Relaxed structures: R-3 Y6WO12(11-20) on P63/mmc WS2(0001)

1 cell of Y6WO12(11-20) on 6 of WS2(0001), with [1-10-1] along [11-20]; the film is strained by +2.2% and −2.4% in the plane and +0.5% along its normal. The learned potential PET-MAD placed the film on the substrate, for up to three pairs of terminations. DFT then relaxed up to 6 Å on each side of the interface, with the rest of the substrate held and the rest of the film rigid, and the same atoms of each slab alone.

The interface (48 O, 48 S, 28 W and 24 Y atoms), relaxed in r2SCAN+rVV10:
148
Lattice="-6.3348 0 0 1.5837 -8.2292 0 0 0 56" pbc="T T F"
S -3.166 -7.316 6.537
S 0.001 -7.316 6.537
S -4.75 -4.573 6.537
S -1.583 -4.573 6.537
S -3.166 -1.83 6.537
S 0.001 -1.83 6.537
W -4.752 -6.402 8.098
W -1.584 -6.402 8.098
W -3.168 -3.659 8.098
W -0.001 -3.659 8.098
W -4.752 -0.916 8.098
W -1.584 -0.916 8.098
S -3.167 -7.315 9.661
S 0 -7.315 9.661
S -4.751 -4.572 9.661
S -1.584 -4.572 9.661
S -3.167 -1.829 9.661
S 0 -1.829 9.661
S -4.751 -6.401 12.713
S -1.584 -6.401 12.713
S -3.167 -3.657 12.713
S 0 -3.657 12.713
S -4.751 -0.914 12.713
S -1.584 -0.914 12.713
W -3.167 -7.315 14.275
W 0 -7.315 14.275
W -4.751 -4.572 14.275
W -1.584 -4.572 14.275
W -3.167 -1.829 14.275
W 0 -1.829 14.275
S -4.751 -6.401 15.837
S -1.584 -6.401 15.837
S -3.167 -3.657 15.837
S 0 -3.657 15.837
S -4.751 -0.914 15.837
S -1.584 -0.914 15.837
S -3.167 -7.315 18.923
S 0 -7.315 18.923
S -4.751 -4.572 18.923
S -1.584 -4.572 18.923
S -3.167 -1.829 18.923
S 0 -1.829 18.923
W -4.751 -6.401 20.485
W -1.584 -6.401 20.485
W -3.167 -3.657 20.485
W 0 -3.657 20.485
W -4.751 -0.914 20.485
W -1.584 -0.914 20.485
S -3.167 -7.315 22.047
S 0 -7.315 22.047
S -4.751 -4.572 22.047
S -1.584 -4.572 22.047
S -3.167 -1.829 22.047
S 0 -1.829 22.047
S -3.12 -5.495 25.194
S 0.042 -5.5 25.188
S -4.704 -2.74 25.196
S -1.547 -2.74 25.197
S -6.287 -0.013 25.204
S -3.131 -0.005 25.206
W 0.047 -3.661 26.738
W -4.7 -6.409 26.751
W -1.545 -6.411 26.769
W -3.13 -3.67 26.757
W -4.707 -0.92 26.777
W -1.545 -0.908 26.765
S -1.542 -8.227 28.35
S -3.128 -5.495 28.332
S 0.054 -5.502 28.294
S -4.706 -2.758 28.331
S -1.548 -2.74 28.306
S -6.293 -0.004 28.339
O -1.253 -6.061 30.77
Y -0.285 -3.964 30.787
O -2.152 -3.476 31.497
O -5.576 -2.094 31.469
Y -3.187 -5.457 31.632
O -4.061 -7.569 31.77
O -5.339 -5.075 32.006
Y 0.027 -7.322 32.075
O -3.323 -0.616 32.386
W -5.105 -0.897 32.786
O -0.715 -0.931 33.354
O -3.188 -4.845 33.648
Y -2.312 -2.638 33.586
O -0.261 -6.526 34.009
O -4.591 -2.364 33.973
Y -5.286 -4.615 34.312
O -3.368 -8.02 34.481
O -0.933 -4.005 34.847
Y -2.156 -5.974 35.167
Y 0.666 -8.073 35.385
O -2.174 -1.781 35.632
O -4.548 -6.016 36.082
Y -4.146 -1.139 36.252
O -1.261 -7.473 36.449
O -4.827 -3.437 36.614
Y -0.825 -3.063 36.875
O 0.089 -0.943 36.942
O -2.479 -4.797 37.203
W -4.326 -4.954 37.699
O 0.16 -5.109 38.197
Y -1.494 -6.846 38.525
O -3.992 -0.736 38.458
O -3.828 -6.473 38.785
O -1.053 -2.435 38.951
Y -6.089 -0.537 39.149
O -4.104 -3.897 39.32
O -0.145 -8.14 39.771
Y -2.949 -1.844 40.014
Y -0.159 -3.951 40.279
O -1.383 -5.885 40.523
O -5.34 -1.901 40.976
Y -3.354 -5.253 41.146
O -2.053 -3.358 41.342
O -4.035 -7.551 41.508
Y -0.033 -7.178 41.769
O 0.881 -5.058 41.836
O -3.271 -0.683 42.096
W -5.118 -0.839 42.593
O -0.631 -0.995 43.091
O -3.2 -4.851 43.352
Y -2.286 -2.731 43.419
O -4.619 -2.358 43.678
O -0.262 -6.55 43.845
Y -5.297 -4.652 44.043
O -3.313 -8.011 44.213
O -0.941 -4.015 44.663
Y -2.198 -5.947 44.924
Y 0.633 -8.039 45.128
O -2.179 -1.783 45.437
O -4.485 -5.999 45.807
Y -4.159 -1.185 45.994
O -1.27 -7.5 46.3
O -4.861 -3.432 46.317
O 0.074 -0.939 46.649
Y -0.806 -3.158 46.715
O -2.398 -4.858 46.949
W -4.338 -4.889 47.524
O 0.213 -5.184 47.9
Y -1.549 -6.718 48.248
O -4.115 -0.741 48.319
O -3.8 -6.453 48.518
Y 0.058 -0.324 48.66
O -3.883 -3.692 48.833
O -0.968 -2.317 48.801
Y -2.801 -1.804 49.546
O -0.306 -8.008 49.579

The strained slab of R-3 Y6WO12(11-20) alone (48 O, 4 W and 24 Y atoms), relaxed in r2SCAN+rVV10:
76
Lattice="-6.3348 0 0 1.5837 -8.2292 0 0 0 32" pbc="T T F"
O -1.193 -6.02 6.558
Y -0.268 -3.996 6.607
O -5.542 -2.108 7.309
O -2.099 -3.492 7.358
Y -3.133 -5.488 7.507
O -4.045 -7.571 7.626
O -5.293 -5.061 7.832
Y 0.051 -7.313 7.902
O -3.305 -0.606 8.24
W -5.086 -0.915 8.631
O -0.691 -0.936 9.199
Y -2.281 -2.639 9.439
O -3.161 -4.85 9.505
O -0.241 -6.522 9.842
O -4.566 -2.37 9.826
Y -5.265 -4.616 10.158
O -3.351 -8.027 10.339
O -0.908 -4.009 10.706
Y -2.134 -5.978 11.027
Y 0.691 -8.074 11.23
O -2.149 -1.778 11.482
O -4.526 -6.014 11.938
Y -4.125 -1.137 12.108
O -1.239 -7.471 12.304
O -4.805 -3.435 12.47
Y -0.803 -3.062 12.731
O 0.111 -0.942 12.798
O -2.457 -4.796 13.059
W -4.305 -4.952 13.555
O 0.182 -5.107 14.053
O -3.97 -0.735 14.314
Y -1.473 -6.844 14.381
O -3.806 -6.471 14.64
O -1.032 -2.434 14.807
Y -6.068 -0.536 15.005
O -4.083 -3.895 15.175
O -0.123 -8.139 15.627
Y -2.927 -1.842 15.87
Y -0.137 -3.949 16.135
O -1.361 -5.883 16.379
O -5.318 -1.9 16.831
Y -3.333 -5.252 17.002
O -2.031 -3.357 17.198
O -4.013 -7.55 17.364
Y -0.011 -7.176 17.625
O 0.903 -5.056 17.692
O -3.249 -0.681 17.952
W -5.096 -0.838 18.449
O -0.61 -0.993 18.947
O -3.178 -4.849 19.208
Y -2.264 -2.73 19.274
O -4.598 -2.357 19.534
O -0.24 -6.548 19.7
Y -5.276 -4.65 19.899
O -3.291 -8.01 20.069
O -0.919 -4.014 20.519
Y -2.176 -5.945 20.779
Y 0.655 -8.037 20.984
O -2.157 -1.781 21.293
O -4.463 -5.997 21.663
Y -4.137 -1.183 21.85
O -1.248 -7.498 22.156
O -4.839 -3.431 22.173
O 0.096 -0.937 22.505
Y -0.785 -3.156 22.571
O -2.377 -4.856 22.805
W -4.316 -4.887 23.38
O 0.235 -5.182 23.756
Y -1.527 -6.717 24.104
O -4.093 -0.739 24.175
O -3.778 -6.451 24.374
Y -6.255 -0.322 24.515
O -3.862 -3.69 24.689
O -0.946 -2.316 24.657
O -0.285 -8.007 25.435
Y -2.779 -1.802 25.402
